Relaxed crystal structures

Hf9Ni11 (I4/m), relaxed in r2SCAN:
{"group": "I4/m", "cell": {"a": 9.81, "c": 6.384}, "sites": [["Hf", "2a", 0, 0, 0], ["Hf", "8h", 0.0919, 0.3102, 0], ["Hf", "8h", 0.2449, 0.5863, 0], ["Ni", "2b", 0, 0, 0.5], ["Ni", "4d", 0, 0.5, 0.25], ["Ni", "16i", 0.1169, 0.7775, 0.208]]}

Hf5Ni12 (I-4m2), relaxed in r2SCAN:
{"group": "I-4m2", "cell": {"a": 4.78, "c": 20.547}, "sites": [["Hf", "4f", 0, 0.5, 0.0682], ["Hf", "4e", 0, 0, 0.3362], ["Hf", "2d", 0, 0.5, 0.75], ["Ni", "8i", 0.2517, 0, 0.1265], ["Ni", "8i", 0.2504, 0, 0.7918], ["Ni", "8i", 0.2477, 0, 0.4558]]}

Hf9Fe2Ni6 (P-31m), relaxed in r2SCAN:
{"group": "P-31m", "cell": {"a": 7.703, "c": 5.427}, "sites": [["Hf", "1b", 0, 0, 0.5], ["Hf", "2d", "1/3", "2/3", 0.5], ["Hf", "6k", 0.6727, 0, 0.1626], ["Ni", "6k", 0.3521, 0, 0.3297], ["Fe", "2c", "1/3", "2/3", 0]]}

Sc3Hf6Co2Ni6 (P-31m), relaxed in r2SCAN:
{"group": "P-31m", "cell": {"a": 7.721, "c": 5.424}, "sites": [["Sc", "1b", 0, 0, 0.5], ["Sc", "2d", "1/3", "2/3", 0.5], ["Hf", "6k", 0.6729, 0, 0.1694], ["Ni", "6k", 0.3506, 0, 0.3098], ["Co", "2c", "1/3", "2/3", 0]]}

Sc5Hf5Ni9 (I-4), relaxed in r2SCAN:
{"group": "I-4", "cell": {"a": 9.909, "c": 6.32}, "sites": [["Hf", "8g", 0.2014, 0.1006, 0.2535], ["Hf", "2c", 0, 0.5, 0.25], ["Sc", "8g", 0.1932, 0.0965, 0.7664], ["Sc", "2d", 0, 0.5, 0.75], ["Ni", "2b", 0, 0, 0.5], ["Ni", "8g", 0.3123, 0.88, -0.012], ["Ni", "8g", 0.4076, 0.2104, -0.0059]]}

Sc4Hf6Ni9 (P4/m), no spin, relaxed in r2SCAN:
{"group": "P4/m", "cell": {"a": 10.011, "c": 3.119}, "sites": [["Hf", "4k", 0.1936, 0.1049, 0.5], ["Hf", "2f", 0, 0.5, 0.5], ["Sc", "4k", 0.6974, 0.599, 0.5], ["Ni", "1c", 0.5, 0.5, 0], ["Ni", "4j", 0.2979, 0.9152, 0], ["Ni", "4j", 0.3947, 0.1851, 0]]}

Sc4Hf6Ni9 (P-1), relaxed in r2SCAN:
{"group": "P-1", "cell": {"a": 7.042, "b": 8.909, "c": 5.423, "alpha": 90.21, "beta": 75.96, "gamma": 108.63}, "sites": [["Sc", "1b", 0, 0, 0.5], ["Sc", "1g", 0, 0.5, 0.5], ["Sc", "2i", 0.6016, 0.4048, 0.3027], ["Hf", "2i", 0.3944, 0.104, 0.6987], ["Hf", "2i", 0.8051, 0.1956, 0.9024], ["Hf", "2i", 0.2012, 0.2991, 0.1101], ["Ni", "2i", 0.4183, 0.0984, 0.1822], ["Ni", "2i", 0.7845, 0.1916, 0.3978], ["Ni", "2i", 0.1842, 0.2931, 0.6277], ["Ni", "2i", 0.6126, 0.3904, 0.8209], ["Ni", "1c", 0, 0.5, 0]]}

Sc4Hf6Co2Ni7 (P-1), relaxed in r2SCAN:
{"group": "P-1", "cell": {"a": 7.047, "b": 8.889, "c": 5.437, "alpha": 89.79, "beta": 75.2, "gamma": 108.54}, "sites": [["Sc", "1b", 0, 0, 0.5], ["Sc", "1g", 0, 0.5, 0.5], ["Sc", "2i", 0.6023, 0.4033, 0.3017], ["Hf", "2i", 0.3953, 0.101, 0.7026], ["Hf", "2i", 0.8044, 0.1962, 0.8984], ["Hf", "2i", 0.2002, 0.2973, 0.0999], ["Co", "2i", 0.41, 0.1013, 0.1919], ["Ni", "2i", 0.7841, 0.1907, 0.4009], ["Ni", "2i", 0.198, 0.294, 0.5902], ["Ni", "2i", 0.6142, 0.3977, 0.8165], ["Ni", "1c", 0, 0.5, 0]]}

Sc5Hf5Co2Ni7 (P1), relaxed in r2SCAN:
{"group": "P1", "cell": {"a": 7.042, "b": 8.897, "c": 5.438, "alpha": 89.66, "beta": 75.02, "gamma": 108.65}, "sites": [["Sc", "1a", 0, 0, 0.5], ["Sc", "1a", -0.0044, 0.501, 0.4953], ["Sc", "1a", 0.5951, 0.3993, 0.3064], ["Sc", "1a", 0.3957, 0.5964, 0.6945], ["Sc", "1a", 0.3931, 0.1001, 0.6966], ["Hf", "1a", 0.6035, 0.9014, 0.2965], ["Hf", "1a", 0.7975, 0.1972, 0.8918], ["Hf", "1a", 0.1968, 0.8052, 0.0979], ["Hf", "1a", 0.1985, 0.2949, 0.0886], ["Hf", "1a", 0.7971, 0.7022, 0.9044], ["Co", "1a", 0.4082, 0.0999, 0.1888], ["Co", "1a", 0.5897, 0.8946, 0.8084], ["Ni", "1a", 0.7968, 0.1931, 0.3844], ["Ni", "1a", 0.2099, 0.8018, 0.594], ["Ni", "1a", 0.1837, 0.3001, 0.5775], ["Ni", "1a", 0.801, 0.7074, 0.4104], ["Ni", "1a", 0.6137, 0.4066, 0.8252], ["Ni", "1a", 0.3818, 0.5985, 0.1827], ["Ni", "1a", -0.0032, 0.4982, -0.0017]]}
